Relaxed surfaces of PtHgCd2 (Fm-3m)

Miller indices refer to the conventional cell with roughly a = 6.7 Å. A slab's termination, or an adsorbate's site, needn't be the most stable one. Unless it was free, the lattice is the bulk crystal's, which may come from another functional.

A (111) slab (16 Cd, 8 Hg and 8 Pt atoms), relaxed in r2SCAN+rVV10 with the first 14 atoms held:
32
Lattice="4.7228 0 0 0 8.1801 0 0 0 29.8045" pbc="T T F"
Cd 2.361 1.363 12.01
Cd 0 5.453 12.01
Hg 0 0 12.974
Hg 2.361 4.09 12.974
Cd 0 2.727 13.938
Cd 2.361 6.817 13.938
Pt 2.361 1.363 14.902
Pt 0 5.453 14.902
Cd 0 0 15.866
Cd 2.361 4.09 15.866
Hg 0 2.727 16.83
Hg 2.361 6.817 16.83
Cd 2.361 1.363 17.794
Cd 0 5.453 17.794
Hg 2.361 1.471 7.24
Pt 0 0.028 7.595
Hg 0 5.412 7.771
Cd 0 2.688 8.442
Cd 2.361 6.982 8.504
Cd 2.361 4.087 10.018
Cd 0 0.031 10.224
Pt 0 2.767 11.167
Pt 2.361 6.743 11.195
Pt 0 0.074 18.61
Pt 2.361 4.05 18.637
Cd 2.361 6.786 19.58
Cd 0 2.729 19.787
Cd 0 8.015 21.301
Cd 2.361 4.128 21.363
Hg 2.361 1.405 22.034
Pt 2.361 6.788 22.21
Hg 0 5.346 22.564

A (111) slab (8 Cd, 4 Hg and 4 Pt atoms), relaxed in r2SCAN+rVV10 with the first 6 atoms held:
16
Lattice="4.7228 0 0 -2.3614 4.09 0 0 0 28.8405" pbc="T T F"
Pt 0 2.727 12.01
Cd 2.361 1.363 12.974
Hg 0 0 13.938
Cd 0 2.727 14.902
Pt 2.361 1.363 15.866
Cd 0 0 16.83
Cd 2.361 1.363 7.291
Pt 0 0 8.249
Cd 0 2.727 8.724
Hg 2.361 1.363 10.137
Cd 0 0 11.054
Hg 0 2.727 17.867
Cd 2.361 1.363 18.821
Pt 0 0 19.614
Cd 0 2.727 20.804
Hg 2.361 1.363 21.87

A (311) slab (28 Cd, 14 Hg and 14 Pt atoms), relaxed in r2SCAN+rVV10 with the first 22 atoms held:
56
Lattice="8.1801 0 0 2.7267 9.0434 0 0 0 28.4766" pbc="T T F"
Cd 8.18 2.466 11.721
Cd 9.543 6.988 11.721
Pt 5.453 3.289 12.225
Pt 6.817 7.81 12.225
Cd 2.727 4.111 12.728
Cd 4.09 8.632 12.728
Hg 6.817 0.411 13.231
Hg 8.18 4.933 13.231
Cd 4.09 1.233 13.735
Cd 5.453 5.755 13.735
Pt 1.363 2.055 14.238
Pt 2.727 6.577 14.238
Cd 6.817 2.877 14.742
Cd 8.18 7.399 14.742
Hg 4.09 3.7 15.245
Hg 5.453 8.221 15.245
Cd 0 0 15.749
Cd 1.363 4.522 15.749
Pt 5.453 0.822 16.252
Pt 6.817 5.344 16.252
Cd 2.727 1.644 16.756
Cd 4.09 6.166 16.756
Hg 3.045 4.762 7.124
Hg 5.762 3.2 7.382
Hg 7.402 7.642 7.826
Cd 6.786 0.673 7.993
Cd 8.086 4.782 7.984
Cd 4.656 8.433 8.201
Pt 4.036 1.297 8.422
Pt 5.401 5.73 8.384
Cd 1.297 2.311 8.708
Cd 10.098 6.839 8.793
Cd 3.981 3.704 9.942
Pt 0.069 0.06 10.209
Pt 9.477 4.557 10.399
Cd 5.62 0.89 10.703
Cd 6.811 5.326 10.722
Hg 4.299 6.66 10.73
Hg 2.81 0.882 10.808
Hg 8.097 3.229 17.669
Hg 9.334 6.494 17.747
Cd 5.287 3.22 17.774
Cd 6.822 7.828 17.754
Pt 4.157 8.597 18.078
Pt 2.658 4.05 18.268
Cd 6.926 0.406 18.535
Cd 3.535 6.315 19.683
Cd 1.429 1.8 19.768
Pt 6.87 2.814 20.055
Pt 8.233 7.424 20.092
Cd 8.977 4.722 20.275
Cd 4.121 3.438 20.484
Cd 5.548 8.372 20.493
Hg 6.232 5.512 20.651
Hg 5.145 0.911 21.095
Hg 10.588 8.392 21.353

A (100) slab (20 Cd, 10 Hg and 10 Pt atoms), relaxed in r2SCAN+rVV10 with the first 20 atoms held:
40
Lattice="6.679 0 0 0 6.679 0 0 0 31.0776" pbc="T T F"
Hg 0 0 12.199
Pt 3.34 0 12.199
Pt 0 3.34 12.199
Hg 3.34 3.34 12.199
Cd 1.67 1.67 13.869
Cd 5.009 1.67 13.869
Cd 1.67 5.009 13.869
Cd 5.009 5.009 13.869
Pt 0 0 15.539
Hg 3.34 0 15.539
Hg 0 3.34 15.539
Pt 3.34 3.34 15.539
Cd 1.67 1.67 17.209
Cd 5.009 1.67 17.209
Cd 1.67 5.009 17.209
Cd 5.009 5.009 17.209
Hg 0 0 18.878
Pt 3.34 0 18.878
Pt 0 3.34 18.878
Hg 3.34 3.34 18.878
Cd 1.67 1.67 7.617
Cd 1.67 5.009 7.617
Hg 4.206 0 7.78
Hg 5.813 3.34 7.78
Pt 0.016 0 9.06
Pt 3.323 3.34 9.06
Cd 1.67 1.67 10.544
Cd 5.009 1.67 10.461
Cd 1.67 5.009 10.544
Cd 5.009 5.009 10.461
Cd 1.67 1.67 20.533
Cd 1.67 5.009 20.533
Cd 5.009 1.67 20.617
Cd 5.009 5.009 20.617
Pt 0.016 0 22.017
Pt 3.323 3.34 22.017
Hg 4.206 0 23.297
Hg 5.813 3.34 23.297
Cd 1.67 1.67 23.461
Cd 1.67 5.009 23.461

A (210) slab (14 Cd, 7 Hg and 7 Pt atoms), relaxed in r2SCAN+rVV10 with the first 10 atoms held:
28
Lattice="6.679 0 0 -3.3395 7.4674 0 0 0 24.8343" pbc="T T F"
Hg 0 2.987 10.924
Pt 3.34 2.987 10.924
Cd 1.67 0.747 11.67
Cd 5.009 0.747 11.67
Pt 0 5.974 12.417
Hg 3.34 5.974 12.417
Cd -1.67 3.734 13.164
Cd 1.67 3.734 13.164
Pt 0 1.493 13.911
Hg 3.34 1.493 13.911
Hg 4.111 4.449 7.152
Cd 1.922 6.263 7.544
Hg -0.826 7.136 8.082
Pt -0.037 4.386 8.377
Cd 1.798 2.358 8.623
Cd 4.871 2.008 8.68
Pt 0.037 0.133 9.496
Cd -1.783 5.291 10.223
Cd 1.705 5.325 10.241
Cd -1.705 6.623 14.593
Cd 1.783 6.657 14.611
Pt 3.303 4.347 15.338
Cd 1.541 2.123 16.212
Cd 5.147 2.473 16.154
Pt 3.376 0.095 16.458
Hg 0.826 4.812 16.752
Cd -1.922 5.685 17.29
Hg 5.907 0.032 17.682
